Relaxed surfaces of Th2Pd6B (Fm-3m)

Miller indices refer to the conventional cell with roughly a = 8.5 Å. A slab's termination, or an adsorbate's site, needn't be the most stable one. Unless it was free, the lattice is the bulk crystal's, which may come from another functional.

A (111) slab (3 B, 18 Pd and 6 Th atoms), relaxed in r2SCAN with the first 9 atoms held:
27
Lattice="6.0629 0 0 -3.0315 5.2507 0 0 0 28.0597" pbc="T T F"
Pd 1.477 0.853 12.76
Pd 4.586 0.853 12.76
Th 0 3.5 12.792
Pd 3.031 3.546 12.76
B 3.031 1.75 14.03
Th 0 0 15.267
Pd -1.477 2.648 15.299
Pd 1.477 2.648 15.299
Pd 0 5.206 15.299
Th 0 0 7.804
Pd 3.031 0.01 7.906
Pd 1.524 2.62 7.906
Pd 4.538 2.62 7.906
B 0 3.5 9.15
Th 3.031 1.75 10.213
Pd 0 1.669 10.38
Pd -1.586 4.416 10.38
Pd 1.586 4.416 10.38
Pd 0 1.832 17.68
Pd -1.445 4.335 17.68
Pd 1.445 4.335 17.68
Th 3.031 1.75 17.847
B 0 0 18.91
Pd 1.524 0.88 20.153
Pd 4.538 0.88 20.153
Pd 3.031 3.49 20.153
Th 0 3.5 20.256

A (100) slab (3 B, 18 Pd and 6 Th atoms), relaxed in r2SCAN with the first 9 atoms held:
27
Lattice="6.0629 0 0 0 6.0629 0 0 0 26.3931" pbc="T T F"
Pd 3.031 3.031 12.097
Pd 0 0 12.208
Th 3.031 0 12.152
Th 0 3.031 12.152
Pd 1.477 1.477 14.296
Pd 4.586 1.477 14.296
B 3.031 3.031 14.296
Pd 1.477 4.586 14.296
Pd 4.586 4.586 14.296
Th 3.031 0 7.762
Th 0 3.031 7.762
Pd 0 0 8.011
Pd 3.031 3.031 8.076
Pd 1.55 1.55 9.991
Pd 4.513 1.55 9.991
Pd 1.55 4.513 9.991
Pd 4.513 4.513 9.991
B 0 0 10.107
Pd 0 0 16.277
Th 3.031 0 16.521
Th 0 3.031 16.521
Pd 3.031 3.031 16.476
Pd 1.499 1.499 18.46
Pd 4.564 1.499 18.46
Pd 1.499 4.564 18.46
Pd 4.564 4.564 18.46
B 0 0 18.579

A (331) slab (6 B, 36 Pd and 12 Th atoms), relaxed in r2SCAN with the first 26 atoms held:
54
Lattice="6.0629 0 0 3.0315 13.2139 0 0 0 28.482" pbc="T T F"
Pd 4.508 10.771 11.744
Pd 7.618 10.771 11.744
Pd 3.031 4.119 11.795
Th 6.063 4.173 11.782
Th 0 0 12.766
Pd 3.031 0.054 12.753
Pd 4.586 6.616 12.804
Pd 7.54 6.616 12.804
B 6.063 11.127 13.257
Pd 1.555 2.425 13.711
Pd 4.508 2.425 13.711
Th 3.031 9.041 13.749
Pd 6.063 8.987 13.762
Th 3.031 4.868 14.733
Pd 6.063 4.922 14.72
Pd 4.508 11.484 14.771
Pd 7.618 11.484 14.771
B 6.063 2.782 15.225
Pd 6.063 0.642 15.729
Th 3.031 0.695 15.716
Pd 4.586 7.293 15.678
Pd 7.54 7.293 15.678
Pd 1.555 3.139 16.738
Pd 4.508 3.139 16.738
Th 6.063 9.737 16.7
Pd 3.031 9.79 16.687
Pd 1.533 1.209 8.065
Pd 4.53 1.209 8.065
Th 3.031 3.552 8.822
Pd 6.063 3.544 9.022
B 6.063 1.384 9.484
Th 6.063 12.689 9.775
Pd 1.477 5.912 9.87
Pd 4.586 5.912 9.87
Pd 3.031 12.505 9.963
Th 6.063 8.27 10.788
Pd 3.031 8.376 10.871
Pd 1.614 1.793 10.962
Pd 4.449 1.793 10.962
B 3.031 6.28 11.287
B 3.031 7.629 17.195
Pd 4.449 12.117 17.52
Pd 7.677 12.117 17.52
Pd 3.031 5.534 17.611
Th 6.063 5.64 17.694
Pd 3.031 1.404 18.519
Pd 4.586 7.997 18.612
Pd 7.54 7.997 18.612
Th 6.063 1.22 18.707
B 6.063 12.526 18.998
Pd 6.063 10.365 19.46
Th 3.031 10.358 19.66
Pd 4.53 12.7 20.417
Pd 7.596 12.7 20.417

A (211) slab (6 B, 36 Pd and 12 Th atoms), relaxed in r2SCAN with the first 22 atoms held:
54
Lattice="6.0629 0 0 0 14.8511 0 0 0 26.1664" pbc="T T F"
Pd 1.555 8.631 11.31
Pd 4.508 8.631 11.31
Pd 1.477 1.269 11.356
Pd 4.586 1.269 11.356
Th 0 6.188 12.208
Pd 3.031 6.22 12.163
B 0 9.901 12.208
Th 0 13.613 12.208
Pd 3.031 13.582 12.253
Pd 1.477 3.681 13.061
Pd 4.586 3.681 13.061
Pd 1.555 11.17 13.106
Pd 4.508 11.17 13.106
Pd 0 1.269 13.913
Th 3.031 1.238 13.958
B 3.031 4.95 13.958
Pd 0 8.631 14.003
Th 3.031 8.663 13.958
Pd 1.555 13.582 14.811
Pd 4.508 13.582 14.811
Pd 1.477 6.22 14.856
Pd 4.586 6.22 14.856
Pd 1.486 3.621 8.13
Pd 4.577 3.621 8.13
Th 0 1.178 8.679
Pd 3.031 1.206 8.721
B 0 5.012 8.804
Th 0 8.605 8.799
Pd 3.031 8.541 8.934
Pd 1.528 6.228 9.62
Pd 4.535 6.228 9.62
Pd 1.475 13.595 9.668
Pd 4.588 13.595 9.668
Th 3.031 11.095 10.146
Pd 0 11.106 10.438
B 3.031 14.849 10.449
Th 3.031 3.67 10.45
Pd 0 3.603 10.608
Pd 3.031 11.248 15.559
B 0 0.002 15.718
Pd 3.031 3.745 15.728
Th 0 11.181 15.716
Th 0 3.756 16.021
Pd 1.556 1.256 16.498
Pd 4.507 1.256 16.498
Pd 1.503 8.623 16.546
Pd 4.56 8.623 16.546
Pd 0 6.31 17.233
Th 3.031 6.246 17.368
B 3.031 9.839 17.363
Pd 0 13.645 17.446
Th 3.031 13.673 17.487
Pd 1.545 11.23 18.037
Pd 4.517 11.23 18.037
